Relaxed point defects in In4Se5S (Imm2)

Each is one defect in a periodic cell, named by the atoms that it adds and removes. Nearby atoms may have rearranged, and its site needn't be the most stable one. Unless it was free, the lattice is the bulk crystal's, which may come from another functional.

One interstitial Cu atom (CuIn32S8Se40), relaxed in r2SCAN+rVV10 with the lattice free:
81
Lattice="-7.9765 -0.004 11.1687 -19.942 11.93 27.917 -0.0014 0.0091 -22.3384" pbc="T T T"
In -2.165 0.021 -15.435
Se -3.988 2.04 -15.407
Se -2.154 0.044 -12.653
In -3.989 2.124 -12.683
Se -5.815 0.033 -12.646
Se -3.986 2.207 -9.851
Se -7.999 2.106 -9.742
S -9.977 3.951 -7.053
Se -1.79 0.003 -6.982
In -8.058 2.164 -6.977
Se -7.985 1.797 -4.266
Se -3.987 1.973 -4.255
Se -11.966 5.953 -4.278
In -7.986 3.96 -2.803
In -3.988 2.099 -1.599
In -11.956 6.163 -1.56
Se -5.831 0.019 -1.505
Se -2.152 0.008 -1.498
S -13.797 7.959 -1.529
Se -13.832 4.07 -1.267
Se -10.093 4.065 -1.264
In -7.967 0.03 -0.06
In -0.009 0.001 -0.063
Se -3.991 2.18 1.245
Se -11.965 5.867 1.283
Se -7.956 2.119 1.439
Se -15.989 5.92 1.402
In -14.045 4.084 1.582
In -9.885 4.094 1.593
In -3.989 0.01 2.734
S -14.198 3.924 4.13
S -9.731 3.935 4.142
In -16.011 5.743 4.059
In -7.895 2.172 4.206
Se -17.819 7.902 4.278
Se -14.107 7.881 4.277
Se -15.962 6.058 6.831
In -5.809 0.012 6.91
Se -7.967 1.796 6.914
Se -11.962 5.997 6.914
Se -19.937 9.832 6.994
In -18.012 7.856 7.079
In -13.873 7.859 7.086
In -7.966 3.961 8.371
In -11.972 6.218 9.573
S -18.071 7.932 9.629
S -13.852 7.978 9.642
In -19.906 9.701 9.767
Se -21.754 11.911 9.768
Se -13.823 4.063 9.853
Se -10.11 4.067 9.853
Se -11.964 5.891 12.395
Se -23.929 10 12.545
Se -19.94 10.123 12.476
Se -15.919 5.925 12.578
In -14 4.08 12.677
In -9.932 4.07 12.671
In -19.937 7.979 13.969
In -15.894 5.749 15.238
In -23.914 9.875 15.212
S -13.953 3.953 15.292
Se -17.802 7.874 15.46
Se -14.084 7.897 15.462
Cu -11.962 3.975 16.47
Se -15.943 6.067 18.018
Se -23.926 9.757 18.016
Se -19.946 9.858 18.149
In -18.037 7.866 18.27
In -13.889 7.861 18.263
In -23.928 11.928 19.508
S -18.091 8 20.821
In -19.976 9.721 20.92
Se -26.129 11.915 20.93
Se -19.943 10.132 23.641
In -25.721 11.911 23.628
In -22.14 11.909 23.634
Se -23.932 9.923 23.703
In -19.945 7.977 25.106
In -23.946 9.862 26.369
Se -23.933 9.756 29.186
Se -26.104 11.921 32.112
